Relaxed structures from a DFT study of interstitial O at the metastable form of the coincidence interface of C54 TiSi2(001) with N-terminated TiN(111)

They can include metastable forms and reference structures, such as a clean host or a free molecule. Learned potentials proposed many of the starting structures, and made any amorphous part.

A slab (N76Si80Ti97, net moment 0.2 μB), relaxed in r2SCAN with the first 59 atoms held:
253
Lattice="11.873 4.1324 0 2.3153 12.3972 0 0 0 33.23" pbc="T T F"
Ti 6.681 12.847 12.448
Ti 1.513 0.639 12.522
Ti 5.979 2.877 12.541
Ti 7.616 5.262 12.514
Ti 4.733 5.464 12.549
Ti 12.098 7.407 12.549
Ti 9.21 7.651 12.517
Ti 6.356 7.856 12.505
Ti 3.435 8.077 12.505
Ti 7.928 10.238 12.548
Ti 5.11 10.427 12.481
Ti 3.102 3.053 12.57
Ti 10.534 5.026 12.566
Ti 1.791 5.681 12.616
Ti 10.799 10.035 12.579
Ti 2.23 10.663 12.608
Ti 12.423 12.433 12.615
Ti 9.538 12.677 12.582
Ti 11.206 15.053 12.567
N 4.486 2.087 13.59
N 1.609 2.26 13.645
N 10.602 6.675 13.614
N 7.726 6.929 13.596
N 1.984 7.333 13.628
N 6.113 4.529 13.705
N 6.452 9.472 13.668
N 5.291 12.108 13.702
N 9.004 4.4 13.827
N 9.258 9.31 13.815
N 3.703 9.65 13.781
N 10.833 11.763 13.75
N 7.948 11.984 13.769
N 2.391 12.278 13.806
N 9.711 14.342 13.759
N 12.093 9.033 13.856
N 12.606 14.183 13.867
N 3.217 4.712 14.22
N 4.814 7.095 14.188
Si 4.128 8.533 15.147
Ti 4.155 11.219 15.131
Si 6.618 12.36 15.052
Ti 9.077 11.016 15.167
Si 8.97 5.514 15.3
Ti 6.744 7.011 15.324
Ti 11.276 15.274 15.314
Si 1.839 1.852 15.378
Ti 4.311 2.91 15.352
Si 6.627 4.293 15.409
Si 4.253 5.746 15.351
Ti 11.431 7.12 15.373
Si 9.136 8.355 15.383
Si 6.536 9.832 15.397
Si 11.361 12.067 15.446
Si 13.204 13.62 15.448
Si 9.004 14.188 15.393
Si 11.645 4.557 15.455
Ti 1.834 7.019 15.526
Si 11.561 9.672 15.485
Si 1.997 4.238 15.583
N 4.492 2.131 6.512
N 1.606 2.35 6.52
N 8.991 4.295 6.523
N 6.107 4.516 6.523
N 3.222 4.738 6.531
N 10.604 6.695 6.522
N 7.722 6.906 6.512
N 4.834 7.121 6.518
N 1.954 7.342 6.543
N 12.217 9.093 6.538
N 9.342 9.304 6.518
N 6.455 9.517 6.503
N 3.566 9.732 6.517
N 10.96 11.694 6.539
N 8.079 11.915 6.509
N 5.188 12.133 6.5
N 2.306 12.348 6.519
N 12.568 14.083 6.536
N 9.697 14.304 6.526
Ti 2.987 1.401 7.331
Ti 11.981 5.747 7.349
Ti 9.1 5.964 7.343
Ti 6.218 6.186 7.342
Ti 7.836 8.576 7.332
Ti 4.951 8.792 7.333
Ti 9.45 10.969 7.347
Ti 6.569 11.188 7.317
Ti 3.688 11.401 7.332
Ti 8.185 13.583 7.337
Ti 7.484 3.575 7.351
Ti 4.6 3.795 7.351
Ti 1.721 4.011 7.361
Ti 3.334 6.402 7.363
Ti 10.717 8.356 7.354
Ti 2.071 9.008 7.37
Ti 12.329 10.752 7.383
Ti 11.067 13.358 7.368
Ti 12.682 15.75 7.356
N 1.493 0.676 8.874
N 5.998 2.849 8.875
N 3.105 3.077 8.881
N 10.495 5.024 8.886
N 7.62 5.236 8.88
N 4.72 5.457 8.894
N 1.838 5.677 8.906
N 12.101 7.426 8.885
N 9.222 7.636 8.881
N 6.335 7.842 8.867
N 3.453 8.063 8.886
N 10.834 10.031 8.911
N 7.962 10.245 8.867
N 5.07 10.464 8.858
N 2.19 10.673 8.89
N 12.447 12.419 8.912
N 9.579 12.639 8.892
N 6.693 12.862 8.865
N 11.199 15.027 8.9
Ti 4.495 2.157 10.019
Ti 1.605 2.348 10.042
Ti 9 4.295 10.035
Ti 10.609 6.686 10.038
Ti 7.711 6.892 10.024
Ti 4.83 7.115 10.024
Ti 9.339 9.3 10.03
Ti 6.451 9.513 10.016
Ti 3.571 9.724 10.036
Ti 8.079 11.912 10.008
Ti 5.183 12.125 9.986
Ti 9.698 14.315 10.037
Ti 6.108 4.52 10.07
Ti 3.227 4.74 10.069
Ti 1.956 7.326 10.096
Ti 12.222 9.088 10.065
Ti 10.96 11.697 10.091
Ti 2.311 12.333 10.059
Ti 12.584 14.076 10.069
N 6.578 11.177 11.228
N 2.993 1.411 11.26
N 7.504 3.576 11.299
N 4.599 3.806 11.309
N 1.727 4.014 11.32
N 12.001 5.738 11.29
N 9.12 5.966 11.294
N 6.206 6.177 11.291
N 3.331 6.391 11.327
N 10.719 8.375 11.299
N 7.827 8.577 11.268
N 4.96 8.772 11.256
N 2.069 9.005 11.328
N 9.433 10.984 11.323
N 3.706 11.385 11.295
N 11.064 13.375 11.332
N 8.192 13.595 11.264
N 12.706 15.745 11.328
N 12.322 10.753 11.353
Ti 3.022 9.063 17.389
Ti 7.818 9.077 17.431
Si 7.785 11.809 17.424
Ti 10.164 13.194 17.434
Ti 5.475 13.25 17.377
Si 7.787 3.538 17.539
Ti 5.461 4.992 17.484
Ti 10.212 4.952 17.456
Si 7.912 6.377 17.544
Si 5.424 7.721 17.485
Si 10.207 10.436 17.539
Si 5.454 10.576 17.475
Si 3.005 11.778 17.463
Si 12.568 14.671 17.525
Si 5.503 2.245 17.578
Si 0.782 2.274 17.612
Si 3.119 3.594 17.599
Si 3.146 6.331 17.568
Si 10.189 7.671 17.576
Ti 12.63 9.094 17.649
Si 12.507 11.761 17.7
Ti 0.73 0.787 19.636
Si 3.129 2.187 19.641
Si 10.169 3.588 19.636
Si 10.245 6.33 19.635
Si 5.507 6.384 19.634
Si 3.033 7.723 19.633
Si 7.807 7.708 19.623
Ti 5.442 9.113 19.6
Si 3.111 10.471 19.597
Si 7.86 10.489 19.597
Si 10.158 11.811 19.648
Si 5.393 11.85 19.595
Ti 7.806 13.206 19.65
Si 10.215 14.588 19.635
Si 0.693 3.547 19.725
Si 5.43 3.572 19.661
Ti 3.094 4.977 19.715
Ti 7.835 4.952 19.66
Ti 10.203 9.084 19.695
Ti 12.56 13.247 19.688
Si 12.597 10.486 19.77
Si 11.402 5.627 21.732
Si 6.659 8.404 21.734
Ti 6.615 11.154 21.738
Ti 13.747 15.302 21.715
Si 4.276 1.538 21.788
Ti 1.932 2.9 21.809
Ti 6.684 2.896 21.759
Si 9.066 4.268 21.763
Si 6.603 5.633 21.79
Ti 4.257 7.021 21.761
Ti 9.039 7.037 21.756
Si 1.918 8.414 21.83
Si 11.407 8.45 21.835
Si 4.238 9.789 21.752
Si 8.95 9.752 21.833
Si 9.045 12.538 21.811
Si 4.285 12.559 21.79
Si 11.31 13.858 21.831
Si 4.314 4.269 21.851
Si 1.88 5.661 21.882
Ti 11.348 11.148 21.865
Ti 11.352 6.972 23.842
Si 4.226 8.414 23.801
Si 6.805 9.743 23.837
Si 13.592 14.009 23.824
Si 1.872 1.494 23.912
Si 11.425 4.238 23.888
Si 1.744 4.35 23.913
Si 9.002 5.632 23.875
Si 4.395 5.672 23.9
Si 8.872 8.365 23.936
Si 6.627 12.585 23.889
Si 8.772 13.88 23.875
Ti 11.3 15.309 23.936
Si 6.732 4.275 23.967
Ti 6.589 7.054 23.957
Ti 4.345 11.138 23.953
Ti 8.997 11.146 24.044
Si 11.59 12.486 24.037
Ti 4.247 2.917 24.057
Ti 1.946 7.069 24.075
Si 11.453 9.659 24.082
Si 3.022 5.064 25.74
Si 3.072 9.364 25.74
Si 10.079 12.961 25.688
Si 10.245 8.271 25.818
Si 5.522 8.976 25.766
Ti 10.476 5.376 25.945
Si 8.17 6.587 25.937
Si 6.717 11.132 25.87
Ti 5.689 5.191 26.042
Si 2.929 11.952 26.014
Ti 5.268 13.249 25.998
Ti 6.462 2.666 26.119
Ti 12.382 14.314 26.07
Si 8.4 4.097 26.411
Si 4.049 3.163 26.715

A slab (N76OSi80Ti97, net moment 1.1 μB), relaxed in r2SCAN with the first 59 atoms held:
254
Lattice="11.873 4.1324 0 2.3153 12.3972 0 0 0 33.23" pbc="T T F"
Ti 6.681 12.847 12.448
Ti 1.513 0.639 12.522
Ti 5.979 2.877 12.541
Ti 7.616 5.262 12.514
Ti 4.733 5.464 12.549
Ti 12.098 7.407 12.549
Ti 9.21 7.651 12.517
Ti 6.356 7.856 12.505
Ti 3.435 8.077 12.505
Ti 7.928 10.238 12.548
Ti 5.11 10.427 12.481
Ti 3.102 3.053 12.57
Ti 10.534 5.026 12.566
Ti 1.791 5.681 12.616
Ti 10.799 10.035 12.579
Ti 2.23 10.663 12.608
Ti 12.423 12.433 12.615
Ti 9.538 12.677 12.582
Ti 11.206 15.053 12.567
N 4.486 2.087 13.59
N 1.609 2.26 13.645
N 10.602 6.675 13.614
N 7.726 6.929 13.596
N 1.984 7.333 13.628
N 6.113 4.529 13.705
N 6.452 9.472 13.668
N 5.291 12.108 13.702
N 9.004 4.4 13.827
N 9.258 9.31 13.815
N 3.703 9.65 13.781
N 10.833 11.763 13.75
N 7.948 11.984 13.769
N 2.391 12.278 13.806
N 9.711 14.342 13.759
N 12.093 9.033 13.856
N 12.606 14.183 13.867
N 3.217 4.712 14.22
N 4.814 7.095 14.188
Si 4.128 8.533 15.147
Ti 4.155 11.219 15.131
Si 6.618 12.36 15.052
Ti 9.077 11.016 15.167
Si 8.97 5.514 15.3
Ti 6.744 7.011 15.324
Ti 11.276 15.274 15.314
Si 1.839 1.852 15.378
Ti 4.311 2.91 15.352
Si 6.627 4.293 15.409
Si 4.253 5.746 15.351
Ti 11.431 7.12 15.373
Si 9.136 8.355 15.383
Si 6.536 9.832 15.397
Si 11.361 12.067 15.446
Si 13.204 13.62 15.448
Si 9.004 14.188 15.393
Si 11.645 4.557 15.455
Ti 1.834 7.019 15.526
Si 11.561 9.672 15.485
Si 1.997 4.238 15.583
N 4.492 2.131 6.512
N 1.606 2.35 6.52
N 8.991 4.295 6.523
N 6.107 4.516 6.523
N 3.222 4.738 6.53
N 10.604 6.695 6.522
N 7.722 6.906 6.512
N 4.834 7.121 6.518
N 1.954 7.342 6.543
N 12.217 9.093 6.538
N 9.342 9.304 6.518
N 6.456 9.517 6.503
N 3.566 9.732 6.517
N 10.96 11.694 6.539
N 8.079 11.915 6.509
N 5.188 12.133 6.5
N 2.306 12.348 6.519
N 12.568 14.083 6.536
N 9.697 14.304 6.526
Ti 2.987 1.402 7.331
Ti 11.981 5.747 7.349
Ti 9.1 5.964 7.343
Ti 6.218 6.186 7.342
Ti 7.836 8.576 7.332
Ti 4.951 8.792 7.333
Ti 9.45 10.969 7.347
Ti 6.569 11.188 7.317
Ti 3.688 11.401 7.332
Ti 8.185 13.583 7.337
Ti 7.484 3.575 7.351
Ti 4.6 3.794 7.351
Ti 1.721 4.011 7.361
Ti 3.334 6.402 7.363
Ti 10.717 8.356 7.354
Ti 2.071 9.008 7.37
Ti 12.329 10.752 7.383
Ti 11.067 13.358 7.368
Ti 12.682 15.75 7.355
N 1.493 0.676 8.874
N 5.998 2.849 8.876
N 3.105 3.077 8.881
N 10.494 5.024 8.886
N 7.62 5.236 8.879
N 4.72 5.457 8.894
N 1.838 5.677 8.906
N 12.101 7.426 8.885
N 9.222 7.636 8.881
N 6.335 7.842 8.867
N 3.453 8.063 8.886
N 10.834 10.031 8.91
N 7.962 10.245 8.867
N 5.07 10.464 8.858
N 2.19 10.673 8.89
N 12.447 12.419 8.912
N 9.579 12.639 8.891
N 6.693 12.862 8.865
N 11.199 15.027 8.9
Ti 4.495 2.158 10.019
Ti 1.605 2.348 10.043
Ti 9 4.295 10.035
Ti 10.61 6.686 10.038
Ti 7.711 6.892 10.024
Ti 4.83 7.116 10.023
Ti 9.339 9.3 10.03
Ti 6.451 9.513 10.017
Ti 3.571 9.724 10.036
Ti 8.079 11.912 10.008
Ti 5.183 12.124 9.985
Ti 9.697 14.315 10.037
Ti 6.108 4.52 10.07
Ti 3.227 4.74 10.069
Ti 1.955 7.326 10.096
Ti 12.222 9.088 10.064
Ti 10.96 11.697 10.091
Ti 2.311 12.333 10.059
Ti 12.584 14.076 10.069
N 6.578 11.177 11.229
N 2.993 1.411 11.26
N 7.504 3.576 11.299
N 4.599 3.806 11.309
N 1.727 4.014 11.32
N 12.001 5.738 11.29
N 9.12 5.966 11.294
N 6.206 6.178 11.291
N 3.331 6.391 11.327
N 10.719 8.375 11.299
N 7.827 8.576 11.268
N 4.96 8.772 11.256
N 2.068 9.005 11.328
N 9.433 10.984 11.323
N 3.706 11.385 11.295
N 11.063 13.375 11.332
N 8.193 13.595 11.264
N 12.706 15.745 11.328
N 12.322 10.753 11.353
Ti 3.024 9.07 17.388
Ti 7.819 9.077 17.424
Si 7.788 11.814 17.41
Ti 10.167 13.203 17.441
Ti 5.478 13.254 17.378
Si 7.787 3.544 17.548
Ti 5.461 4.988 17.481
Ti 10.216 4.953 17.465
Si 7.913 6.37 17.541
Si 5.429 7.718 17.486
Si 10.207 10.431 17.528
Si 5.448 10.579 17.47
Si 3.002 11.79 17.478
Si 12.572 14.677 17.528
Si 0.786 2.265 17.623
Si 5.504 2.253 17.58
Si 3.118 3.59 17.596
Si 3.15 6.334 17.559
Si 10.185 7.658 17.578
Ti 12.631 9.086 17.646
Si 12.513 11.761 17.7
Si 3.122 2.196 19.649
Si 5.522 6.375 19.617
Si 3.03 7.735 19.622
Si 7.819 7.709 19.609
Ti 5.439 9.119 19.596
Si 3.104 10.479 19.609
Si 7.855 10.494 19.57
Si 10.163 11.812 19.638
Si 5.378 11.859 19.581
Ti 7.803 13.204 19.63
Ti 0.721 0.796 19.673
Si 0.702 3.544 19.739
Si 5.451 3.568 19.673
Si 10.16 3.584 19.658
Ti 3.109 4.973 19.699
Ti 7.845 4.959 19.671
Si 10.264 6.326 19.654
Ti 10.224 9.078 19.679
Ti 12.552 13.254 19.684
Si 10.213 14.603 19.662
Si 12.627 10.475 19.758
Ti 4.269 7.002 21.709
Ti 9.035 7.041 21.738
Si 6.671 8.398 21.716
Si 8.963 9.8 21.743
Ti 6.605 11.161 21.703
Si 4.263 1.505 21.767
Ti 1.939 2.913 21.842
Ti 6.678 2.89 21.827
Si 4.34 4.286 21.82
Si 9.052 4.253 21.791
Si 6.623 5.635 21.82
Si 11.397 5.645 21.846
Si 1.913 8.431 21.815
Si 4.245 9.783 21.771
Ti 11.37 11.143 21.823
Si 4.276 12.544 21.803
Si 9.052 12.545 21.778
Ti 13.743 15.297 21.754
Si 1.891 5.62 21.858
Si 11.402 8.425 21.858
Si 11.33 13.862 21.866
Si 8.966 5.657 23.835
Si 4.333 8.307 23.758
Si 8.858 8.466 23.807
Si 6.756 9.761 23.777
Si 1.984 1.489 23.888
Si 11.413 4.266 23.912
Si 4.224 5.645 23.873
Si 6.653 12.535 23.899
Si 8.791 13.801 23.934
Si 13.674 14.02 23.887
Ti 4.334 2.858 23.965
Si 6.688 4.425 24.034
Ti 11.287 7.046 24.027
Ti 1.992 7.061 23.977
Ti 6.64 7.086 23.977
Si 11.655 9.696 23.981
Ti 4.327 11.112 23.965
Ti 8.98 11.113 23.962
Si 11.553 12.361 23.982
Ti 11.409 15.28 24.014
Si 1.944 4.302 24.1
Si 3.13 8.992 25.646
Si 5.595 8.991 25.733
Si 10.071 9.245 25.668
Si 9.978 12.813 25.692
Si 0.655 1.379 25.835
Si 8.952 7.154 25.845
Ti 10.103 4.906 25.95
Si 6.893 11.109 25.864
Ti 7.243 2.935 26.016
Ti 12.463 13.494 26.044
Si 2.793 3.254 26.145
Ti 5.027 4.769 26.062
Ti 5.342 13.12 26.076
Si 5.03 2.021 26.388
O 3.471 4.513 27.027
Si 11.67 15.416 27.291

A slab (N76Si80Ti97, net moment 0.5 μB), relaxed in r2SCAN with the first 59 atoms held:
253
Lattice="11.873 4.1324 0 2.3153 12.3972 0 0 0 33.23" pbc="T T F"
Ti 6.681 12.847 12.448
Ti 1.513 0.639 12.522
Ti 5.979 2.877 12.541
Ti 7.616 5.262 12.514
Ti 4.733 5.464 12.549
Ti 12.098 7.407 12.549
Ti 9.21 7.651 12.517
Ti 6.356 7.856 12.505
Ti 3.435 8.077 12.505
Ti 7.928 10.238 12.548
Ti 5.11 10.427 12.481
Ti 3.102 3.053 12.57
Ti 10.534 5.026 12.566
Ti 1.791 5.681 12.616
Ti 10.799 10.035 12.579
Ti 2.23 10.663 12.608
Ti 12.423 12.433 12.615
Ti 9.538 12.677 12.582
Ti 11.206 15.053 12.567
N 4.486 2.087 13.59
N 1.609 2.26 13.645
N 10.602 6.675 13.614
N 7.726 6.929 13.596
N 1.984 7.333 13.628
N 6.113 4.529 13.705
N 6.452 9.472 13.668
N 5.291 12.108 13.702
N 9.004 4.4 13.827
N 9.258 9.31 13.815
N 3.703 9.65 13.781
N 10.833 11.763 13.75
N 7.948 11.984 13.769
N 2.391 12.278 13.806
N 9.711 14.342 13.759
N 12.093 9.033 13.856
N 12.606 14.183 13.867
N 3.217 4.712 14.22
N 4.814 7.095 14.188
Si 4.128 8.533 15.147
Ti 4.155 11.219 15.131
Si 6.618 12.36 15.052
Ti 9.077 11.016 15.167
Si 8.97 5.514 15.3
Ti 6.744 7.011 15.324
Ti 11.276 15.274 15.314
Si 1.839 1.852 15.378
Ti 4.311 2.91 15.352
Si 6.627 4.293 15.409
Si 4.253 5.746 15.351
Ti 11.431 7.12 15.373
Si 9.136 8.355 15.383
Si 6.536 9.832 15.397
Si 11.361 12.067 15.446
Si 13.204 13.62 15.448
Si 9.004 14.188 15.393
Si 11.645 4.557 15.455
Ti 1.834 7.019 15.526
Si 11.561 9.672 15.485
Si 1.997 4.238 15.583
N 4.492 2.131 6.512
N 1.606 2.35 6.52
N 8.991 4.295 6.523
N 6.107 4.516 6.523
N 3.222 4.738 6.53
N 10.604 6.695 6.522
N 7.722 6.906 6.512
N 4.834 7.121 6.518
N 1.954 7.342 6.543
N 12.217 9.093 6.538
N 9.342 9.304 6.518
N 6.456 9.517 6.503
N 3.566 9.732 6.517
N 10.96 11.694 6.539
N 8.079 11.915 6.509
N 5.188 12.133 6.5
N 2.306 12.348 6.519
N 12.568 14.083 6.536
N 9.697 14.304 6.526
Ti 2.987 1.402 7.331
Ti 11.981 5.747 7.349
Ti 9.1 5.964 7.343
Ti 6.218 6.186 7.342
Ti 7.836 8.576 7.332
Ti 4.951 8.792 7.333
Ti 9.45 10.969 7.347
Ti 6.569 11.188 7.318
Ti 3.688 11.401 7.332
Ti 8.185 13.583 7.337
Ti 7.483 3.575 7.351
Ti 4.6 3.795 7.351
Ti 1.721 4.011 7.361
Ti 3.334 6.402 7.363
Ti 10.717 8.356 7.354
Ti 2.071 9.008 7.37
Ti 12.329 10.752 7.383
Ti 11.067 13.358 7.368
Ti 12.682 15.75 7.355
N 1.493 0.676 8.874
N 5.998 2.849 8.876
N 3.105 3.077 8.881
N 10.494 5.024 8.886
N 7.62 5.236 8.879
N 4.72 5.457 8.894
N 1.838 5.677 8.906
N 12.101 7.426 8.885
N 9.222 7.636 8.881
N 6.335 7.842 8.867
N 3.453 8.063 8.886
N 10.834 10.031 8.91
N 7.962 10.245 8.867
N 5.07 10.464 8.857
N 2.19 10.673 8.89
N 12.447 12.419 8.912
N 9.579 12.639 8.891
N 6.693 12.862 8.865
N 11.199 15.027 8.9
Ti 4.495 2.158 10.019
Ti 1.605 2.348 10.042
Ti 9 4.295 10.035
Ti 10.61 6.686 10.038
Ti 7.711 6.892 10.023
Ti 4.83 7.116 10.023
Ti 9.339 9.3 10.03
Ti 6.451 9.513 10.017
Ti 3.571 9.724 10.036
Ti 8.079 11.912 10.008
Ti 5.183 12.124 9.986
Ti 9.697 14.315 10.037
Ti 6.108 4.52 10.07
Ti 3.227 4.74 10.069
Ti 1.955 7.325 10.095
Ti 12.222 9.088 10.065
Ti 10.96 11.697 10.091
Ti 2.311 12.333 10.059
Ti 12.584 14.076 10.069
N 6.578 11.177 11.228
N 2.993 1.411 11.26
N 7.504 3.576 11.299
N 4.599 3.806 11.309
N 1.727 4.014 11.32
N 12.001 5.738 11.29
N 9.12 5.966 11.294
N 6.206 6.178 11.291
N 3.331 6.391 11.327
N 10.719 8.375 11.299
N 7.827 8.576 11.267
N 4.96 8.772 11.255
N 2.068 9.005 11.328
N 9.432 10.984 11.322
N 3.706 11.385 11.295
N 11.063 13.375 11.332
N 8.192 13.595 11.264
N 12.706 15.745 11.328
N 12.322 10.753 11.353
Ti 3.024 9.073 17.384
Ti 7.82 9.078 17.425
Si 7.788 11.813 17.41
Ti 10.168 13.201 17.441
Ti 5.478 13.255 17.383
Si 7.787 3.543 17.547
Ti 5.461 4.987 17.48
Ti 10.216 4.955 17.465
Si 7.913 6.373 17.541
Si 5.429 7.722 17.483
Si 10.207 10.43 17.533
Si 5.45 10.583 17.471
Si 3.005 11.795 17.476
Si 12.572 14.679 17.525
Si 5.504 2.247 17.576
Si 0.789 2.265 17.627
Si 3.117 3.587 17.597
Si 3.151 6.335 17.553
Si 10.186 7.662 17.582
Ti 12.632 9.085 17.651
Si 12.512 11.759 17.699
Si 5.523 6.373 19.611
Si 3.028 7.74 19.61
Si 7.822 7.712 19.61
Ti 5.438 9.124 19.596
Si 3.106 10.484 19.6
Si 7.86 10.498 19.573
Si 10.163 11.81 19.642
Si 5.372 11.86 19.59
Ti 7.803 13.202 19.629
Ti 0.721 0.794 19.679
Si 3.119 2.198 19.661
Si 5.459 3.565 19.667
Si 10.159 3.586 19.653
Ti 3.11 4.977 19.691
Ti 7.843 4.96 19.668
Si 10.268 6.329 19.659
Ti 10.232 9.076 19.693
Ti 12.552 13.255 19.68
Si 10.213 14.602 19.661
Si 0.706 3.538 19.751
Si 12.625 10.479 19.76
Ti 4.27 7.024 21.687
Ti 9.034 7.048 21.742
Si 6.671 8.409 21.712
Ti 6.607 11.166 21.709
Ti 13.739 15.293 21.739
Si 4.268 1.499 21.766
Ti 6.681 2.892 21.829
Si 4.338 4.262 21.79
Si 9.05 4.258 21.785
Si 6.627 5.645 21.815
Si 1.918 8.437 21.809
Si 4.241 9.809 21.765
Si 8.967 9.799 21.751
Ti 11.377 11.14 21.836
Si 4.267 12.557 21.836
Si 9.052 12.554 21.787
Ti 1.944 2.923 21.873
Si 1.9 5.636 21.85
Si 11.399 5.652 21.851
Si 11.413 8.413 21.886
Si 11.328 13.857 21.859
Si 4.337 8.348 23.738
Si 4.258 5.677 23.772
Si 8.941 5.669 23.826
Si 8.867 8.467 23.822
Si 6.763 9.761 23.779
Si 1.967 1.53 23.931
Si 11.331 4.224 23.876
Si 6.645 12.526 23.899
Si 8.773 13.8 23.937
Si 13.649 14.018 23.876
Ti 4.332 2.852 23.968
Ti 2.007 7.077 23.977
Ti 6.639 7.09 23.97
Si 11.68 9.688 23.996
Ti 4.302 11.119 23.989
Ti 8.988 11.113 23.961
Si 11.557 12.373 23.984
Ti 11.359 15.269 24.005
Si 6.651 4.441 24.064
Ti 11.311 7.019 24.064
Si 2.038 4.372 24.159
Si 3.116 8.99 25.643
Si 5.589 8.993 25.737
Si 10.079 9.29 25.677
Si 9.992 12.835 25.679
Si 0.605 0.937 25.785
Ti 4.873 4.815 25.938
Ti 9.995 4.861 25.933
Si 9.058 7.179 25.867
Si 6.903 11.094 25.868
Ti 7.157 2.946 26.034
Ti 5.361 13.097 26.072
Ti 12.453 13.546 26.053
Si 2.782 3.272 26.188
Si 4.857 2.283 26.567
Si 11.566 15.414 27.333
